Relaxed structures from a DFT study of W(CO)6 adsorbed on bare monoclinic HfO2(-111)

They can include metastable forms and reference structures, such as a clean host or a free molecule. Learned potentials proposed many of the starting structures, and made any amorphous part.

A slab (C6Hf36O78W), relaxed in r2SCAN+rVV10 with the first 36 atoms held:
121
Lattice="11.8704 0 0 -4.9449 11.0328 0 0 0 30" pbc="T T F"
O 7.925 3.174 5
O 2.319 6.852 5
O -3.286 10.529 5
O 10.59 0.415 5.448
O 4.985 4.093 5.448
O -0.62 7.771 5.448
O 4.385 0.5 5.553
O -1.22 4.177 5.553
O 5.045 7.855 5.553
O 8.164 0.628 5.949
Hf 9.442 2.306 5.904
O 2.559 4.306 5.949
Hf 3.837 5.984 5.904
O -3.046 7.983 5.949
Hf -1.768 9.662 5.904
O 1.771 1.988 6.135
O 8.036 5.665 6.135
O 2.431 9.343 6.135
Hf 3.791 2.556 6.16
Hf -1.815 6.234 6.16
Hf 4.451 9.911 6.16
Hf 6.25 0.095 6.445
Hf 0.579 0.316 6.425
Hf 0.645 3.773 6.445
Hf 6.844 3.994 6.425
Hf 6.91 7.45 6.445
Hf 1.239 7.671 6.425
O 5.826 2.099 6.943
O 0.221 5.776 6.943
O 6.486 9.454 6.943
O -0.571 2.208 7.154
O 5.695 5.886 7.154
O 0.089 9.564 7.154
O 8.513 3.061 7.492
O 2.908 6.738 7.492
O -2.697 10.416 7.492
O 3.732 2.892 8.13
O -1.866 6.581 8.131
O 4.399 10.245 8.13
O 6.636 0.172 8.502
O 1.033 3.866 8.498
O 7.301 7.537 8.499
O 0.225 0.261 8.732
O 6.492 3.941 8.732
O 0.889 7.627 8.741
Hf 5.484 2.028 9.027
Hf 6.147 9.371 9.033
Hf -0.12 5.711 9.053
O 4.216 0.43 9.217
O -1.391 4.108 9.184
O 4.872 7.782 9.192
Hf -0.281 2.247 9.266
Hf 5.987 5.921 9.269
Hf 0.362 9.606 9.311
Hf 8.543 3.538 9.495
Hf 2.932 7.179 9.48
Hf -2.679 10.899 9.491
O 9.649 1.665 9.564
O 4.044 5.348 9.566
O -1.571 9.037 9.588
Hf 8.385 0.09 9.729
Hf 2.754 3.769 9.753
Hf -2.824 7.426 9.755
O 1.759 1.846 10.033
O 8.034 5.51 10.04
O 2.446 9.174 10.041
O 7.222 1.91 10.268
O 1.619 5.607 10.296
O -3.985 9.279 10.281
O 4.511 2.892 10.629
O 5.179 10.232 10.646
O -1.104 6.555 10.652
O -0.267 2.736 11.269
O 6.033 6.431 11.264
O 0.432 10.059 11.337
O 8.83 3.536 11.594
O 3.219 7.249 11.623
O -2.385 10.961 11.621
O 2.405 3.704 11.834
O -3.182 7.353 11.85
O 3.089 11.013 11.819
Hf 2.166 9.049 12.184
Hf 1.383 1.816 12.334
Hf 7.613 1.983 12.32
Hf 7.691 5.439 12.325
Hf -3.604 9.362 12.321
Hf 2.012 5.689 12.415
O 0.853 7.52 12.548
O 0.214 0.123 12.598
Hf 4.486 3.238 12.588
O 6.507 3.765 12.614
Hf 5.132 10.579 12.62
Hf -1.157 6.908 12.668
O 5.705 1.434 12.836
O 0.088 5.161 12.822
Hf -1.203 3.486 12.86
Hf 5.119 7.131 12.872
O 6.375 8.838 12.876
Hf -0.65 10.922 12.872
O 4.007 5.228 13.08
O -1.717 8.992 13.138
O 9.472 1.584 13.214
O 3.254 1.724 13.277
O -2.354 5.306 13.279
O 3.934 9.018 13.294
O 0.314 2.613 13.768
O 6.625 6.262 13.764
O 1.163 9.928 13.835
O 2.274 6.363 14.671
C 0.564 9.919 15.022
O -0.454 10.683 15.024
O -1.073 7.004 15.079
C 1.976 7.224 15.421
C -0.365 7.563 15.827
O 3.841 10.264 16.43
W 1.165 8.538 16.622
C 2.892 9.65 16.613
C 0.018 9.76 17.882
C 1.572 7.36 18.242
O -0.648 10.376 18.567
O 1.777 6.697 19.152

A slab (C6Hf36O78W), relaxed in r2SCAN+rVV10 with the first 36 atoms held:
121
Lattice="11.8704 0 0 -4.9449 11.0328 0 0 0 30" pbc="T T F"
O 7.925 3.174 5
O 2.319 6.852 5
O -3.286 10.529 5
O 10.59 0.415 5.448
O 4.985 4.093 5.448
O -0.62 7.771 5.448
O 4.385 0.5 5.553
O -1.22 4.177 5.553
O 5.045 7.855 5.553
O 8.164 0.628 5.949
Hf 9.442 2.306 5.904
O 2.559 4.306 5.949
Hf 3.837 5.984 5.904
O -3.046 7.983 5.949
Hf -1.768 9.662 5.904
O 1.771 1.988 6.135
O 8.036 5.665 6.135
O 2.431 9.343 6.135
Hf 3.791 2.556 6.16
Hf -1.815 6.234 6.16
Hf 4.451 9.911 6.16
Hf 6.25 0.095 6.445
Hf 0.579 0.316 6.425
Hf 0.645 3.773 6.445
Hf 6.844 3.994 6.425
Hf 6.91 7.45 6.445
Hf 1.239 7.671 6.425
O 5.826 2.099 6.943
O 0.221 5.776 6.943
O 6.486 9.454 6.943
O -0.571 2.208 7.154
O 5.695 5.886 7.154
O 0.089 9.564 7.154
O 8.513 3.061 7.492
O 2.908 6.738 7.492
O -2.697 10.416 7.492
O 3.737 2.894 8.126
O -1.878 6.554 8.129
O 4.394 10.245 8.136
O 6.643 0.173 8.502
O 1.022 3.848 8.502
O 7.294 7.541 8.493
O 0.228 0.27 8.729
O 6.492 3.938 8.733
O 0.893 7.621 8.733
Hf 5.485 2.023 9.035
Hf 6.139 9.376 9.032
Hf -0.114 5.709 9.056
O 4.223 0.426 9.194
O 4.865 7.79 9.201
Hf -0.301 2.241 9.291
O -1.385 4.104 9.266
Hf 5.988 5.928 9.265
Hf 0.38 9.592 9.276
O 9.626 1.667 9.545
Hf 8.525 3.525 9.49
Hf 2.923 7.195 9.526
O -1.573 9.041 9.541
Hf -2.666 10.877 9.46
O 4.057 5.35 9.573
Hf 2.773 3.792 9.729
Hf -2.83 7.442 9.742
Hf 8.369 0.071 9.757
O 1.777 1.834 10.032
O 8.03 5.51 10.044
O 2.43 9.179 10.067
O 7.216 1.908 10.299
O 1.623 5.59 10.285
O -3.988 9.29 10.274
O 4.504 2.868 10.631
O -1.082 6.647 10.614
O 5.197 10.265 10.652
O -0.279 2.56 11.348
O 6.023 6.478 11.251
O 0.397 10.041 11.295
O 8.845 3.526 11.608
O -2.381 10.945 11.577
O 3.182 7.206 11.663
O 2.429 3.652 11.799
O -3.172 7.387 11.831
O 3.083 11.024 11.849
Hf 1.533 1.703 12.174
Hf 7.63 5.487 12.313
Hf -3.6 9.379 12.333
Hf 7.603 1.977 12.367
Hf 2.074 9.086 12.353
O 6.479 3.794 12.482
O -0.051 5.071 12.514
Hf 1.976 5.601 12.463
Hf 4.481 3.235 12.598
Hf -1.155 6.901 12.625
Hf 5.149 10.58 12.623
O 0.272 0.162 12.732
O 0.877 7.405 12.705
Hf -1.337 3.505 12.802
O 6.373 8.85 12.835
O 5.719 1.482 12.903
Hf 5.06 7.155 12.85
Hf -0.505 10.803 12.895
O 3.997 5.245 13.121
O 9.544 1.565 13.191
O -2.393 5.358 13.227
O -1.745 9.019 13.209
O 3.276 1.659 13.295
O 3.941 9.034 13.311
O 0.561 2.758 13.805
O 6.585 6.285 13.754
O 1.005 9.934 13.781
O 1.669 4.584 14.426
C 0.728 3.776 14.656
O 8.192 3.288 15.008
O -0.831 6.793 15.049
C 9.264 3.528 15.398
C -0.866 5.778 15.621
O 11.334 0.716 16.177
C -0.635 1.85 16.294
W -0.824 3.892 16.255
C 0.816 4.186 17.492
C 9.923 4.125 17.938
O 1.695 4.345 18.197
O 9.314 4.289 18.893

A slab (C6Hf36O78W), relaxed in r2SCAN+rVV10 with the first 36 atoms held:
121
Lattice="11.8704 0 0 -4.9449 11.0328 0 0 0 30" pbc="T T F"
O 7.925 3.174 5
O 2.319 6.852 5
O -3.286 10.529 5
O 10.59 0.415 5.448
O 4.985 4.093 5.448
O -0.62 7.771 5.448
O 4.385 0.5 5.553
O -1.22 4.177 5.553
O 5.045 7.855 5.553
O 8.164 0.628 5.949
Hf 9.442 2.306 5.904
O 2.559 4.306 5.949
Hf 3.837 5.984 5.904
O -3.046 7.983 5.949
Hf -1.768 9.662 5.904
O 1.771 1.988 6.135
O 8.036 5.665 6.135
O 2.431 9.343 6.135
Hf 3.791 2.556 6.16
Hf -1.815 6.234 6.16
Hf 4.451 9.911 6.16
Hf 6.25 0.095 6.445
Hf 0.579 0.316 6.425
Hf 0.645 3.773 6.445
Hf 6.844 3.994 6.425
Hf 6.91 7.45 6.445
Hf 1.239 7.671 6.425
O 5.826 2.099 6.943
O 0.221 5.776 6.943
O 6.486 9.454 6.943
O -0.571 2.208 7.154
O 5.695 5.886 7.154
O 0.089 9.564 7.154
O 8.513 3.061 7.492
O 2.908 6.738 7.492
O -2.697 10.416 7.492
O 3.737 2.894 8.126
O -1.878 6.554 8.129
O 4.394 10.245 8.136
O 6.643 0.173 8.502
O 1.022 3.848 8.502
O 7.294 7.541 8.493
O 0.228 0.27 8.729
O 6.492 3.938 8.733
O 0.892 7.621 8.733
Hf 5.485 2.022 9.035
Hf 6.139 9.376 9.032
Hf -0.114 5.709 9.056
O 4.223 0.426 9.194
O 4.864 7.79 9.201
Hf -0.301 2.241 9.291
O -1.385 4.104 9.267
Hf 5.987 5.928 9.265
Hf 0.38 9.591 9.276
O 9.626 1.667 9.545
Hf 8.525 3.525 9.49
Hf 2.923 7.195 9.526
O -1.573 9.041 9.541
Hf -2.666 10.877 9.46
O 4.057 5.35 9.573
Hf 2.773 3.792 9.729
Hf -2.831 7.442 9.742
Hf 8.369 0.071 9.757
O 1.777 1.834 10.031
O 8.029 5.51 10.044
O 2.43 9.179 10.067
O 7.216 1.908 10.299
O 1.623 5.59 10.286
O -3.988 9.29 10.274
O 4.504 2.868 10.631
O -1.082 6.648 10.614
O 5.197 10.265 10.652
O -0.279 2.56 11.347
O 6.022 6.478 11.251
O 0.396 10.041 11.295
O 8.844 3.526 11.608
O -2.381 10.945 11.577
O 3.182 7.206 11.663
O 2.429 3.652 11.799
O -3.172 7.387 11.831
O 3.082 11.024 11.85
Hf 1.532 1.703 12.174
Hf 7.63 5.487 12.313
Hf -3.6 9.379 12.333
Hf 7.603 1.977 12.367
Hf 2.074 9.086 12.353
O 6.479 3.794 12.482
O -0.051 5.071 12.513
Hf 1.976 5.601 12.464
Hf 4.48 3.235 12.598
Hf -1.155 6.901 12.625
Hf 5.149 10.58 12.623
O 0.271 0.161 12.732
O 0.877 7.405 12.706
Hf -1.338 3.505 12.801
O 6.373 8.85 12.835
O 5.719 1.482 12.903
Hf 5.06 7.155 12.85
Hf -0.505 10.803 12.895
O 3.996 5.245 13.121
O 9.544 1.565 13.19
O -2.393 5.359 13.227
O -1.745 9.018 13.21
O 3.275 1.659 13.295
O 3.94 9.034 13.311
O 0.561 2.758 13.804
O 6.584 6.284 13.755
O 1.005 9.934 13.781
O 1.667 4.584 14.427
C 0.726 3.776 14.656
O 8.188 3.29 15.004
O -0.833 6.792 15.051
C 9.26 3.528 15.395
C -0.869 5.776 15.623
O 11.323 0.712 16.162
C -0.642 1.846 16.285
W -0.828 3.889 16.253
C 0.811 4.181 17.492
C 9.917 4.115 17.936
O 1.689 4.339 18.199
O 9.306 4.276 18.89
